Relaxed structures from a DFT study of the etch step (*C)3Si(OH) + HCl(g) → (*C)3SiCl + H2O(g) (HCl replacing OH) on 4H-SiC(0001), with one OH on each top Si atom

They can include metastable forms, forms that only their symmetry keeps from distorting, and reference structures, such as a clean host or a free molecule. Many lattices were held, and may come from another functional. Learned potentials proposed many of the starting structures, and made any amorphous part.

A slab (48 C, 1 Cl, 25 H, 12 O and 48 Si atoms), relaxed in r2SCAN+rVV10 with the first 36 atoms held:
134
Lattice="10.6518 0 0 -5.3259 9.2248 0 0 0 27.5" pbc="T T F"
H 0 0 6
H 5.326 0 6
H 2.663 1.538 6
H 7.989 1.538 6
H 0 3.075 6
H 5.326 3.075 6
H -2.663 4.613 6
H 2.663 4.613 6
H 0 6.15 6
H 5.326 6.15 6
H -2.663 7.688 6
H 2.663 7.688 6
C 0 0 7.098
C 5.326 0 7.098
C 2.663 1.537 7.098
C 7.989 1.537 7.098
C 0 3.075 7.098
C 5.326 3.075 7.098
C -2.663 4.612 7.098
C 2.663 4.612 7.098
C 0 6.15 7.098
C 5.326 6.15 7.098
C -2.663 7.687 7.098
C 2.663 7.687 7.098
Si 3.551 0 7.729
Si 8.877 0 7.729
Si 0.888 1.537 7.729
Si 6.214 1.537 7.729
Si -1.775 3.075 7.729
Si 3.551 3.075 7.729
Si 0.888 4.612 7.729
Si 6.213 4.612 7.729
Si -1.775 6.15 7.729
Si 3.551 6.15 7.729
Si -4.438 7.687 7.729
Si 0.888 7.687 7.729
C 8.876 0.003 9.615
C 0.887 1.538 9.613
C 6.213 1.536 9.615
C -1.777 3.077 9.617
C 3.553 3.075 9.615
C 0.888 4.612 9.613
C 6.215 4.611 9.618
C -1.777 6.148 9.618
C 3.553 6.152 9.614
C -4.438 7.686 9.614
C 0.887 7.685 9.614
C -1.776 9.224 9.615
Si 0 -0.001 10.24
Si 2.663 1.538 10.24
Si 7.987 1.541 10.246
Si 0 3.076 10.242
Si 5.329 3.073 10.247
Si 2.665 4.614 10.24
Si -0.001 6.147 10.244
Si 5.328 6.149 10.245
Si -2.664 7.686 10.246
Si 2.663 7.69 10.241
Si 0 9.222 10.243
Si 7.987 4.612 10.253
C 2.663 1.541 12.119
C 7.988 1.543 12.131
C 0 3.074 12.123
C 5.329 3.07 12.132
C 2.665 4.617 12.118
C 7.986 4.612 12.146
C -0.001 6.144 12.126
C 5.329 6.147 12.127
C -2.663 7.687 12.13
C 2.662 7.692 12.118
C -5.325 9.222 12.117
C 0.001 9.22 12.124
Si 1.775 0.005 12.754
Si 7.103 0.005 12.761
Si -0.884 1.532 12.755
Si 4.437 1.53 12.756
Si 1.777 3.082 12.75
Si 7.099 3.073 12.783
Si -0.886 4.607 12.768
Si 4.439 4.609 12.758
Si -3.553 6.155 12.776
Si 1.778 6.155 12.751
Si -0.887 7.681 12.761
Si 4.437 7.685 12.753
C 1.782 0.012 14.641
C 7.107 0.013 14.649
C -0.874 1.521 14.632
C 4.439 1.519 14.643
C 1.783 3.091 14.635
C 4.441 4.601 14.642
C 1.784 6.164 14.635
C 4.44 7.678 14.634
C 7.098 3.072 14.707
C -0.881 4.598 14.673
C -3.55 6.163 14.687
C -0.879 7.672 14.651
Si 2.669 1.553 15.244
Si 2.671 4.631 15.248
Si 8.023 1.526 15.292
Si 0.023 3.044 15.257
Si 5.307 3.059 15.274
Si -2.659 4.619 15.262
Si 0.026 6.141 15.259
Si 5.313 6.141 15.278
Si -2.645 7.714 15.269
Si 2.676 7.703 15.256
Si -5.312 9.203 15.251
Si 0.015 9.21 15.256
O 8.289 1.508 16.901
O 2.763 1.645 16.897
O 0.145 2.928 16.902
O 5.209 3.009 16.927
O 2.744 4.696 16.898
O 0.199 6.098 16.904
O 5.313 6.134 16.914
O -2.508 7.815 16.909
O 2.769 7.752 16.903
O -5.18 9.111 16.895
O 0.138 9.163 16.901
H 4.334 2.656 17.196
H 1.947 2.005 17.289
H -0.626 2.465 17.278
H 1.953 5.107 17.287
H 4.53 5.713 17.301
H -3.334 8.082 17.345
H 1.965 8.106 17.318
H 4.679 8.738 17.312
H -0.673 8.874 17.349
Cl -2.608 4.643 17.354
H -0.599 5.847 17.395
H 7.621 1.593 17.635
H 6.084 2.424 18.325
O 6.672 1.929 18.934
H 7.1 2.605 19.469

A slab (48 C, 1 Cl, 23 H, 11 O and 48 Si atoms), relaxed in r2SCAN+rVV10 with the first 36 atoms held:
131
Lattice="10.6518 0 0 -5.3259 9.2248 0 0 0 27.5" pbc="T T F"
H 0 0 6
H 5.326 0 6
H 2.663 1.538 6
H 7.989 1.538 6
H 0 3.075 6
H 5.326 3.075 6
H -2.663 4.613 6
H 2.663 4.613 6
H 0 6.15 6
H 5.326 6.15 6
H -2.663 7.688 6
H 2.663 7.688 6
C 0 0 7.098
C 5.326 0 7.098
C 2.663 1.537 7.098
C 7.989 1.537 7.098
C 0 3.075 7.098
C 5.326 3.075 7.098
C -2.663 4.612 7.098
C 2.663 4.612 7.098
C 0 6.15 7.098
C 5.326 6.15 7.098
C -2.663 7.687 7.098
C 2.663 7.687 7.098
Si 3.551 0 7.729
Si 8.877 0 7.729
Si 0.888 1.537 7.729
Si 6.214 1.537 7.729
Si -1.775 3.075 7.729
Si 3.551 3.075 7.729
Si 0.888 4.612 7.729
Si 6.213 4.612 7.729
Si -1.775 6.15 7.729
Si 3.551 6.15 7.729
Si -4.438 7.687 7.729
Si 0.888 7.687 7.729
C 3.55 0 9.616
C 8.877 0.002 9.614
C 0.887 1.538 9.615
C 6.214 1.536 9.615
C -1.776 3.077 9.617
C 3.552 3.075 9.613
C 0.888 4.612 9.615
C 6.215 4.612 9.617
C -1.776 6.151 9.617
C 3.552 6.151 9.615
C -4.438 7.687 9.616
C 0.887 7.686 9.615
Si 0 0 10.244
Si 2.663 1.539 10.243
Si 7.988 1.539 10.244
Si -0.001 3.075 10.245
Si 5.327 3.073 10.243
Si -2.663 4.615 10.248
Si 2.665 4.613 10.241
Si -0.001 6.148 10.245
Si 5.328 6.15 10.245
Si -2.663 7.688 10.247
Si 2.664 7.69 10.241
Si -0.001 9.222 10.244
C 2.662 1.542 12.124
C 7.988 1.542 12.127
C 0 3.073 12.129
C 5.327 3.07 12.125
C -2.662 4.617 12.136
C 2.666 4.615 12.119
C 0 6.146 12.127
C 5.329 6.148 12.128
C -2.663 7.691 12.132
C 2.664 7.692 12.12
C -0.002 9.219 12.124
C 5.325 9.222 12.125
Si 1.774 0.008 12.761
Si 7.099 0.004 12.757
Si 4.437 1.53 12.758
Si 9.764 1.532 12.761
Si 1.777 3.083 12.758
Si 7.1 3.078 12.764
Si -0.884 4.61 12.768
Si 4.44 4.608 12.757
Si -3.55 6.156 12.771
Si 1.779 6.154 12.752
Si -0.887 7.681 12.767
Si 4.437 7.684 12.759
C 1.776 0.02 14.648
C 7.101 0.013 14.644
C 4.439 1.521 14.646
C 1.779 3.093 14.65
C 4.446 4.601 14.641
C 1.787 6.161 14.629
C 4.439 7.677 14.649
C 9.767 1.524 14.652
C 7.102 3.084 14.664
C -0.878 4.604 14.671
C -3.547 6.166 14.678
C -0.884 7.673 14.66
Si -2.655 4.624 15.25
Si 7.998 1.541 15.263
Si 2.671 1.558 15.261
Si 0.014 3.054 15.264
Si 5.322 3.057 15.262
Si 2.671 4.627 15.253
Si 5.317 6.143 15.266
Si 0.025 6.15 15.275
Si -2.651 7.719 15.278
Si 2.666 7.7 15.252
Si -5.317 9.208 15.263
Si 0.009 9.21 15.265
O 2.768 1.641 16.909
O 8.104 1.575 16.91
O 0.131 2.984 16.912
O 5.375 2.988 16.91
O 2.636 4.63 16.904
O 0.07 6.216 16.912
O 5.211 6.163 16.914
O -2.558 7.848 16.916
O 2.756 7.751 16.901
O -5.22 9.142 16.911
O 0.111 9.158 16.912
H 7.294 1.881 17.347
H 1.999 2.079 17.31
H -0.647 2.59 17.339
H 4.572 2.585 17.285
Cl -2.662 4.667 17.336
H 3.248 5.276 17.292
H 0.601 5.52 17.326
H 1.94 8.089 17.306
H -3.344 8.264 17.309
H -0.658 8.731 17.326
H 4.661 8.716 17.322
H 5.82 5.559 17.367

A slab (48 C, 1 Cl, 23 H, 11 O and 48 Si atoms), relaxed in r2SCAN+rVV10 with the first 36 atoms held:
131
Lattice="10.6518 0 0 -5.3259 9.2248 0 0 0 27.5" pbc="T T F"
H 0 0 6
H 5.326 0 6
H 2.663 1.538 6
H 7.989 1.538 6
H 0 3.075 6
H 5.326 3.075 6
H -2.663 4.613 6
H 2.663 4.613 6
H 0 6.15 6
H 5.326 6.15 6
H -2.663 7.688 6
H 2.663 7.688 6
C 0 0 7.098
C 5.326 0 7.098
C 2.663 1.537 7.098
C 7.989 1.537 7.098
C 0 3.075 7.098
C 5.326 3.075 7.098
C -2.663 4.612 7.098
C 2.663 4.612 7.098
C 0 6.15 7.098
C 5.326 6.15 7.098
C -2.663 7.687 7.098
C 2.663 7.687 7.098
Si 3.551 0 7.729
Si 8.877 0 7.729
Si 0.888 1.537 7.729
Si 6.214 1.537 7.729
Si -1.775 3.075 7.729
Si 3.551 3.075 7.729
Si 0.888 4.612 7.729
Si 6.213 4.612 7.729
Si -1.775 6.15 7.729
Si 3.551 6.15 7.729
Si -4.438 7.687 7.729
Si 0.888 7.687 7.729
C 3.549 0 9.614
C 8.877 0.002 9.615
C 0.886 1.539 9.615
C 6.214 1.537 9.615
C -1.776 3.077 9.617
C 3.553 3.075 9.614
C 0.888 4.611 9.616
C 6.216 4.613 9.617
C -1.776 6.15 9.617
C 3.552 6.15 9.615
C -4.439 7.688 9.615
C 0.887 7.686 9.613
Si 0 0.002 10.244
Si 2.662 1.539 10.242
Si 7.989 1.539 10.245
Si -0.002 3.076 10.247
Si 5.328 3.075 10.244
Si 2.665 4.612 10.242
Si 0 6.147 10.244
Si 5.327 6.149 10.245
Si -2.665 7.687 10.245
Si 2.663 7.689 10.24
Si -0.001 9.223 10.24
Si -2.662 4.614 10.25
C 0.001 0.002 12.125
C 2.661 1.54 12.121
C 7.988 1.541 12.13
C -0.003 3.075 12.133
C 5.329 3.074 12.127
C -2.66 4.615 12.141
C 2.666 4.613 12.122
C 0.002 6.146 12.126
C 5.327 6.148 12.129
C -2.665 7.687 12.127
C 2.663 7.692 12.118
C -0.002 9.222 12.118
Si 1.776 0.003 12.761
Si 7.097 0.002 12.755
Si 4.437 1.534 12.752
Si 9.763 1.534 12.767
Si 1.776 3.079 12.757
Si 7.101 3.077 12.767
Si -0.882 4.613 12.775
Si 4.439 4.61 12.764
Si -3.553 6.153 12.771
Si 1.781 6.154 12.752
Si -0.888 7.684 12.756
Si 4.438 7.689 12.755
C 7.094 0.006 14.643
C 4.438 1.529 14.632
C 1.778 3.085 14.645
C 1.786 6.158 14.633
C -0.889 7.678 14.638
C 4.437 7.687 14.633
C 1.779 0.009 14.652
C 9.761 1.528 14.664
C 7.103 3.08 14.671
C -0.875 4.609 14.689
C 4.442 4.603 14.658
C -3.555 6.156 14.677
Si 2.675 1.55 15.249
Si 7.988 1.531 15.266
Si 0.02 3.053 15.276
Si 5.322 3.058 15.27
Si -2.659 4.618 15.258
Si 2.67 4.624 15.255
Si 0.022 6.158 15.268
Si 5.311 6.152 15.275
Si -2.659 7.703 15.266
Si 2.663 7.695 15.251
Si -0.005 9.216 15.253
Si 5.326 9.214 15.27
O 10.609 0.013 16.912
O 8.034 1.506 16.921
O 2.815 1.601 16.898
O 0.182 2.961 16.916
O 5.391 2.969 16.912
O 2.768 4.674 16.903
O 0.097 6.141 16.917
O 5.32 6.209 16.917
O 2.589 7.669 16.9
O -2.68 7.804 16.913
O 0.029 9.174 16.903
H 1.986 1.842 17.341
H 7.213 1.839 17.322
H 4.561 2.652 17.305
Cl -2.623 4.636 17.342
H 1.93 4.899 17.338
H 4.525 5.831 17.325
H 0.573 6.914 17.265
H 5.611 8.422 17.321
H 2.763 8.534 17.305
H -0.854 9.146 17.303
H -0.592 2.61 17.381
H -2.536 6.963 17.373

A slab (48 C, 1 Cl, 25 H, 12 O and 48 Si atoms), relaxed in r2SCAN+rVV10 with the first 36 atoms held:
134
Lattice="10.6518 0 0 -5.3259 9.2248 0 0 0 27.5" pbc="T T F"
H 0 0 6
H 5.326 0 6
H 2.663 1.538 6
H 7.989 1.538 6
H 0 3.075 6
H 5.326 3.075 6
H -2.663 4.613 6
H 2.663 4.613 6
H 0 6.15 6
H 5.326 6.15 6
H -2.663 7.688 6
H 2.663 7.688 6
C 0 0 7.098
C 5.326 0 7.098
C 2.663 1.537 7.098
C 7.989 1.537 7.098
C 0 3.075 7.098
C 5.326 3.075 7.098
C -2.663 4.612 7.098
C 2.663 4.612 7.098
C 0 6.15 7.098
C 5.326 6.15 7.098
C -2.663 7.687 7.098
C 2.663 7.687 7.098
Si 3.551 0 7.729
Si 8.877 0 7.729
Si 0.888 1.537 7.729
Si 6.214 1.537 7.729
Si -1.775 3.075 7.729
Si 3.551 3.075 7.729
Si 0.888 4.612 7.729
Si 6.213 4.612 7.729
Si -1.775 6.15 7.729
Si 3.551 6.15 7.729
Si -4.438 7.687 7.729
Si 0.888 7.687 7.729
C 3.551 0.002 9.614
C 8.877 0.001 9.614
C 0.887 1.537 9.615
C 6.214 1.536 9.614
C -1.775 3.076 9.615
C 3.551 3.076 9.614
C 0.888 4.611 9.615
C 6.214 4.611 9.615
C -1.775 6.151 9.615
C 3.551 6.151 9.614
C -4.438 7.686 9.614
C 0.888 7.686 9.615
Si 2.663 1.539 10.243
Si 7.989 1.539 10.244
Si 0 3.074 10.245
Si 5.326 3.073 10.243
Si -2.662 4.614 10.244
Si 2.664 4.614 10.244
Si 0 6.147 10.246
Si 5.326 6.149 10.243
Si -2.662 7.69 10.243
Si 2.663 7.689 10.244
Si -5.326 9.223 10.244
Si 0 9.223 10.244
C 2.663 1.542 12.124
C 7.99 1.542 12.125
C 0.001 3.072 12.128
C 5.327 3.071 12.124
C -2.662 4.617 12.127
C 2.664 4.617 12.125
C 0 6.144 12.129
C 5.327 6.146 12.124
C -2.662 7.693 12.124
C 2.663 7.691 12.125
C 0 9.22 12.125
C 5.326 9.221 12.125
Si 1.776 0.007 12.76
Si 7.102 0.006 12.759
Si 4.439 1.531 12.759
Si 9.765 1.532 12.761
Si 1.777 3.082 12.761
Si 7.101 3.08 12.759
Si -0.888 4.606 12.767
Si 4.439 4.606 12.76
Si -3.55 6.158 12.757
Si 1.777 6.156 12.762
Si -0.887 7.681 12.761
Si 4.439 7.681 12.76
C 7.107 0.016 14.649
C 4.445 1.521 14.648
C 1.783 3.093 14.649
C 7.106 3.09 14.649
C 4.446 4.596 14.65
C -3.544 6.169 14.646
C 1.782 0.018 14.65
C 9.771 1.521 14.651
C -0.884 4.595 14.669
C 1.782 6.166 14.653
C -0.881 7.671 14.652
C 4.444 7.671 14.651
Si 2.677 1.558 15.261
Si 8.002 1.555 15.259
Si 0.016 3.05 15.269
Si 5.338 3.054 15.264
Si -2.659 4.631 15.252
Si 2.678 4.632 15.262
Si 0.015 6.134 15.267
Si 5.338 6.132 15.255
Si -2.649 7.71 15.259
Si 2.676 7.707 15.263
Si -5.312 9.206 15.262
Si 0.014 9.208 15.26
O 2.789 1.627 16.908
O 8.124 1.624 16.902
O 0.155 2.979 16.912
O 5.441 2.985 16.91
O -2.642 4.745 16.917
O 2.793 4.702 16.909
O 0.147 6.081 16.914
O 5.464 6.056 16.905
O -2.544 7.777 16.908
O 2.791 7.779 16.909
O -5.201 9.135 16.91
O 0.126 9.145 16.908
H 7.197 5.188 17.238
H 1.995 2.001 17.325
H 4.641 2.628 17.329
H 1.991 5.04 17.34
H 4.676 5.684 17.336
H -3.339 8.148 17.326
H 1.986 8.115 17.336
H -0.68 8.816 17.337
H 4.645 8.798 17.335
H 7.313 1.897 17.36
H -0.585 2.567 17.386
H -0.659 5.818 17.382
H -2.187 3.939 18.398
Cl -1.874 3.491 19.589

A slab (48 C, 1 Cl, 25 H, 12 O and 48 Si atoms), relaxed in r2SCAN+rVV10 with the first 36 atoms held:
134
Lattice="10.6518 0 0 -5.3259 9.2248 0 0 0 27.5" pbc="T T F"
H 0 0 6
H 5.326 0 6
H 2.663 1.538 6
H 7.989 1.538 6
H 0 3.075 6
H 5.326 3.075 6
H -2.663 4.613 6
H 2.663 4.613 6
H 0 6.15 6
H 5.326 6.15 6
H -2.663 7.688 6
H 2.663 7.688 6
C 0 0 7.098
C 5.326 0 7.098
C 2.663 1.537 7.098
C 7.989 1.537 7.098
C 0 3.075 7.098
C 5.326 3.075 7.098
C -2.663 4.612 7.098
C 2.663 4.612 7.098
C 0 6.15 7.098
C 5.326 6.15 7.098
C -2.663 7.687 7.098
C 2.663 7.687 7.098
Si 3.551 0 7.729
Si 8.877 0 7.729
Si 0.888 1.537 7.729
Si 6.214 1.537 7.729
Si -1.775 3.075 7.729
Si 3.551 3.075 7.729
Si 0.888 4.612 7.729
Si 6.213 4.612 7.729
Si -1.775 6.15 7.729
Si 3.551 6.15 7.729
Si -4.438 7.687 7.729
Si 0.888 7.687 7.729
C 8.876 0.003 9.614
C 0.887 1.538 9.613
C 6.213 1.536 9.615
C -1.777 3.077 9.617
C 3.553 3.076 9.614
C 0.888 4.612 9.613
C 6.215 4.611 9.617
C -1.777 6.148 9.618
C 3.552 6.152 9.614
C -4.438 7.686 9.613
C 0.887 7.686 9.613
C -1.776 9.224 9.615
Si 0 -0.001 10.24
Si 2.663 1.538 10.24
Si 7.987 1.541 10.246
Si 0 3.076 10.242
Si 5.328 3.073 10.246
Si 2.665 4.614 10.24
Si -0.001 6.148 10.244
Si 5.328 6.149 10.244
Si -2.664 7.686 10.245
Si 2.663 7.69 10.241
Si 0 9.222 10.244
Si 7.987 4.612 10.252
C 2.663 1.541 12.118
C 7.988 1.544 12.131
C -0.001 3.075 12.123
C 5.329 3.071 12.132
C 2.665 4.617 12.117
C 7.986 4.613 12.146
C -0.001 6.145 12.126
C 5.329 6.148 12.127
C -2.664 7.687 12.13
C 2.662 7.693 12.118
C -5.325 9.222 12.116
C 0 9.22 12.124
Si 1.774 0.005 12.753
Si 7.102 0.006 12.761
Si -0.884 1.532 12.755
Si 4.436 1.531 12.756
Si 1.776 3.082 12.75
Si 7.098 3.073 12.783
Si -0.886 4.607 12.768
Si 4.438 4.61 12.758
Si -3.552 6.155 12.776
Si 1.777 6.156 12.751
Si -0.887 7.682 12.761
Si 4.437 7.685 12.753
C 1.781 0.013 14.64
C 7.107 0.014 14.65
C -0.874 1.523 14.632
C 4.439 1.52 14.642
C 1.783 3.092 14.635
C 4.441 4.603 14.641
C 1.784 6.165 14.635
C 4.44 7.679 14.634
C 7.098 3.073 14.707
C -0.881 4.599 14.673
C -3.55 6.164 14.687
C -0.88 7.673 14.651
Si 2.668 1.554 15.244
Si 2.671 4.632 15.248
Si 8.023 1.528 15.293
Si 0.022 3.045 15.257
Si 5.306 3.061 15.272
Si -2.658 4.62 15.262
Si 0.026 6.143 15.259
Si 5.314 6.142 15.279
Si -2.645 7.715 15.268
Si 2.676 7.703 15.256
Si -5.313 9.204 15.251
Si 0.015 9.212 15.256
O 8.289 1.511 16.902
O 2.764 1.642 16.897
O 0.146 2.928 16.903
O 5.204 3.013 16.924
O 2.743 4.697 16.898
O 0.2 6.101 16.904
O 5.32 6.13 16.915
O -2.508 7.814 16.909
O 2.772 7.753 16.903
O -5.181 9.112 16.895
O 0.138 9.167 16.901
H 4.328 2.662 17.192
H 1.948 1.994 17.295
H -0.626 2.468 17.279
H 1.949 5.101 17.287
H 4.531 5.721 17.304
H -3.335 8.074 17.347
H 1.967 8.1 17.321
H 4.675 8.744 17.312
Cl -2.604 4.647 17.353
H -0.598 5.856 17.396
H -0.675 8.886 17.35
H 7.623 1.607 17.636
H 6.073 2.425 18.308
O 6.667 1.954 18.931
H 7.074 2.653 19.453

A slab (48 C, 1 Cl, 25 H, 12 O and 48 Si atoms), relaxed in r2SCAN+rVV10 with the first 36 atoms held:
134
Lattice="10.6518 0 0 -5.3259 9.2248 0 0 0 27.5" pbc="T T F"
H 0 0 6
H 5.326 0 6
H 2.663 1.538 6
H 7.989 1.538 6
H 0 3.075 6
H 5.326 3.075 6
H -2.663 4.613 6
H 2.663 4.613 6
H 0 6.15 6
H 5.326 6.15 6
H -2.663 7.688 6
H 2.663 7.688 6
C 0 0 7.098
C 5.326 0 7.098
C 2.663 1.537 7.098
C 7.989 1.537 7.098
C 0 3.075 7.098
C 5.326 3.075 7.098
C -2.663 4.612 7.098
C 2.663 4.612 7.098
C 0 6.15 7.098
C 5.326 6.15 7.098
C -2.663 7.687 7.098
C 2.663 7.687 7.098
Si 3.551 0 7.729
Si 8.877 0 7.729
Si 0.888 1.537 7.729
Si 6.214 1.537 7.729
Si -1.775 3.075 7.729
Si 3.551 3.075 7.729
Si 0.888 4.612 7.729
Si 6.213 4.612 7.729
Si -1.775 6.15 7.729
Si 3.551 6.15 7.729
Si -4.438 7.687 7.729
Si 0.888 7.687 7.729
C 3.551 -0.001 9.615
C 0.888 1.539 9.616
C 6.214 1.538 9.615
C -1.775 3.074 9.616
C 3.551 3.074 9.614
C 0.888 4.614 9.616
C 6.214 4.613 9.615
C -1.775 6.149 9.615
C 3.551 6.149 9.614
C -4.438 7.689 9.615
C 0.887 7.688 9.616
C 3.551 9.223 9.614
Si 0 0.002 10.243
Si 5.326 0.001 10.244
Si 2.663 1.536 10.244
Si 7.99 1.535 10.243
Si 0 3.078 10.245
Si 5.326 3.076 10.243
Si -2.662 4.611 10.245
Si 2.664 4.611 10.244
Si 0 6.151 10.245
Si 5.326 6.151 10.243
Si -2.662 7.686 10.244
Si 2.663 7.686 10.243
C 0.001 0.005 12.124
C 5.326 0.004 12.126
C 2.664 1.534 12.126
C 7.99 1.532 12.124
C 0 3.081 12.129
C 5.327 3.079 12.124
C -2.662 4.608 12.128
C 2.664 4.608 12.124
C 0 6.153 12.129
C 5.327 6.154 12.124
C -2.662 7.683 12.125
C 2.664 7.683 12.124
Si -0.886 1.544 12.76
Si 4.439 1.543 12.76
Si 1.777 3.07 12.762
Si 7.102 3.067 12.757
Si -0.887 4.619 12.768
Si 4.439 4.619 12.759
Si 1.777 6.143 12.76
Si 7.101 6.145 12.759
Si -0.886 7.693 12.762
Si 4.439 7.694 12.758
Si -3.55 9.219 12.76
Si 1.776 9.218 12.76
C 7.109 3.056 14.646
C 4.446 4.628 14.648
C 1.783 6.132 14.648
C 7.107 6.135 14.65
C 4.445 7.704 14.646
C -3.544 9.21 14.649
C -0.88 1.553 14.652
C 4.445 1.554 14.651
C 1.782 3.06 14.652
C -0.883 4.63 14.67
C -0.88 7.704 14.653
C 1.783 9.207 14.65
Si 0.015 0.016 15.259
Si 5.34 0.019 15.263
Si 2.677 1.518 15.262
Si 8.003 1.516 15.258
Si 0.016 3.09 15.266
Si 5.339 3.094 15.254
Si 2.679 4.594 15.261
Si 7.993 4.594 15.252
Si 0.018 6.175 15.269
Si 5.337 6.17 15.262
Si -2.65 7.671 15.26
Si 2.679 7.667 15.259
O 0.127 0.078 16.907
O 5.454 0.091 16.91
O 2.791 1.446 16.909
O 8.108 1.45 16.908
O 0.15 3.139 16.913
O 5.462 3.171 16.904
O 2.797 4.523 16.908
O 8.009 4.481 16.917
O 0.166 6.246 16.912
O 5.437 6.239 16.908
O -2.533 7.602 16.902
O 2.792 7.598 16.907
H 7.195 4.043 17.24
H 4.647 0.425 17.335
H 9.97 0.403 17.335
H 1.986 1.109 17.335
H 7.312 1.078 17.324
H 4.672 3.544 17.33
H 1.995 4.185 17.339
H 4.634 6.592 17.325
H 1.996 7.229 17.323
H -0.658 3.387 17.386
H -0.576 6.64 17.398
H -3.346 7.328 17.356
H -2.156 5.264 18.396
Cl -1.811 5.701 19.584

A slab (48 C, 1 Cl, 25 H, 12 O and 48 Si atoms), relaxed in r2SCAN+rVV10 with the first 36 atoms held:
134
Lattice="10.6518 0 0 -5.3259 9.2248 0 0 0 27.5" pbc="T T F"
H 0 0 6
H 5.326 0 6
H 2.663 1.538 6
H 7.989 1.538 6
H 0 3.075 6
H 5.326 3.075 6
H -2.663 4.613 6
H 2.663 4.613 6
H 0 6.15 6
H 5.326 6.15 6
H -2.663 7.688 6
H 2.663 7.688 6
C 0 0 7.098
C 5.326 0 7.098
C 2.663 1.537 7.098
C 7.989 1.537 7.098
C 0 3.075 7.098
C 5.326 3.075 7.098
C -2.663 4.612 7.098
C 2.663 4.612 7.098
C 0 6.15 7.098
C 5.326 6.15 7.098
C -2.663 7.687 7.098
C 2.663 7.687 7.098
Si 3.551 0 7.729
Si 8.877 0 7.729
Si 0.888 1.537 7.729
Si 6.214 1.537 7.729
Si -1.775 3.075 7.729
Si 3.551 3.075 7.729
Si 0.888 4.612 7.729
Si 6.213 4.612 7.729
Si -1.775 6.15 7.729
Si 3.551 6.15 7.729
Si -4.438 7.687 7.729
Si 0.888 7.687 7.729
C 3.55 0.001 9.615
C 8.877 0.001 9.614
C 0.887 1.538 9.616
C 6.214 1.536 9.615
C -1.776 3.076 9.616
C 3.551 3.076 9.614
C 0.887 4.611 9.616
C 6.215 4.612 9.616
C -1.775 6.151 9.616
C 3.551 6.151 9.615
C -4.438 7.687 9.615
C 0.887 7.686 9.616
Si 0 0 10.244
Si 2.663 1.54 10.242
Si 7.989 1.538 10.244
Si -0.001 3.074 10.246
Si 5.326 3.074 10.242
Si -2.661 4.614 10.247
Si 2.663 4.614 10.243
Si 0 6.148 10.245
Si 5.327 6.149 10.243
Si -2.663 7.689 10.243
Si 2.663 7.689 10.243
Si 0 9.223 10.243
C 2.663 1.542 12.123
C 7.989 1.54 12.126
C -0.001 3.073 12.131
C 5.326 3.072 12.123
C -2.66 4.616 12.131
C 2.664 4.616 12.123
C 0.001 6.146 12.129
C 5.327 6.146 12.124
C -2.664 7.691 12.124
C 2.664 7.692 12.125
C 0 9.221 12.124
C 5.326 9.222 12.125
Si 1.775 0.007 12.758
Si 7.101 0.005 12.76
Si 4.438 1.533 12.756
Si 9.764 1.532 12.764
Si 1.776 3.081 12.759
Si 7.101 3.079 12.76
Si -0.886 4.609 12.772
Si 4.439 4.608 12.758
Si -3.55 6.156 12.764
Si 1.778 6.155 12.76
Si -0.89 7.682 12.757
Si 4.439 7.682 12.758
C 1.78 0.019 14.647
C 4.442 1.526 14.648
C 1.782 3.091 14.649
C 7.105 3.089 14.645
C 4.443 4.599 14.648
C 1.782 6.166 14.649
C -0.888 7.678 14.645
C 4.443 7.673 14.647
C 7.102 0.014 14.655
C 9.767 1.524 14.657
C -0.881 4.602 14.676
C -3.547 6.166 14.655
Si 0.004 9.213 15.248
Si 2.674 1.557 15.254
Si 7.996 1.559 15.266
Si 0.015 3.057 15.268
Si 5.339 3.062 15.257
Si -2.661 4.628 15.277
Si 2.676 4.632 15.257
Si 0.006 6.147 15.261
Si 5.336 6.134 15.262
Si -2.657 7.707 15.265
Si 2.676 7.708 15.259
Si -5.313 9.207 15.26
O 2.805 1.614 16.906
O 8.08 1.607 16.915
O 0.177 3.001 16.909
O 5.437 2.996 16.906
O -2.617 4.631 16.915
O 2.802 4.697 16.906
O 0.056 6.12 16.919
O 5.425 6.073 16.91
O -2.563 7.788 16.91
O 2.779 7.798 16.912
O -5.195 9.13 16.907
O 0.079 9.119 16.91
H 1.998 1.933 17.343
H 7.332 2.071 17.325
H 4.608 2.719 17.327
H 7.254 5.015 17.342
H 4.626 5.706 17.323
H -0.003 6.999 17.321
H -3.384 8.107 17.32
H 2.122 8.381 17.318
H 4.668 8.755 17.33
H -0.796 9.166 17.331
H -0.62 2.756 17.404
H 1.995 4.97 17.368
H -0.813 5.06 18.402
Cl -0.793 4.685 19.642
